Relaxed structures from a DFT study of atomic H adsorbed on a free sheet of graphene

They can include metastable forms and reference structures, such as a clean host or a free molecule. Learned potentials proposed many of the starting structures, and made any amorphous part.

A slab (C50H, net moment 0.9 μB), relaxed in r2SCAN+rVV10 with the first atom held:
51
Lattice="12.2736 0 0 -6.1368 10.6293 0 0 0 17" pbc="T T F"
C 0 0 5.001
C -1.237 7.795 4.834
C -2.463 8.501 4.836
C -0.011 8.501 4.833
C -2.462 9.916 4.839
C -0.013 9.916 4.835
C -1.237 10.625 4.835
C 2.448 1.41 4.899
C 4.899 1.414 4.853
C 7.351 1.41 4.892
C 3.674 2.122 4.877
C 6.125 2.122 4.874
C 3.673 3.538 4.9
C 6.126 3.538 4.899
C 2.438 4.245 4.929
C 4.899 4.247 4.896
C 7.36 4.245 4.928
C -2.463 5.671 4.891
C -0.012 5.671 4.89
C 2.443 5.668 4.899
C 4.899 5.666 4.904
C 7.356 5.668 4.9
C -1.237 6.377 4.866
C 1.218 6.376 4.874
C 3.671 6.375 4.898
C 6.128 6.375 4.9
C 8.581 6.376 4.875
C -3.692 7.792 4.856
C 1.217 7.792 4.852
C 3.67 7.793 4.904
C 6.129 7.792 4.908
C 2.443 8.499 4.878
C 4.899 8.508 4.939
C 7.356 8.499 4.885
C -4.914 9.916 4.907
C 2.439 9.917 4.896
C -3.69 10.625 4.877
C 1.215 10.625 4.868
C 9.799 0 4.99
C 1.219 2.113 4.99
C 8.579 2.113 4.983
C 1.22 3.542 4.991
C 8.579 3.542 4.988
C -2.457 4.256 4.981
C -0.018 4.256 4.982
C 4.899 9.914 5.003
C 0.02 1.397 5.079
C 9.779 1.397 5.071
C -1.237 3.575 5.067
C 11.035 2.124 5.425
H 11.031 2.129 6.545
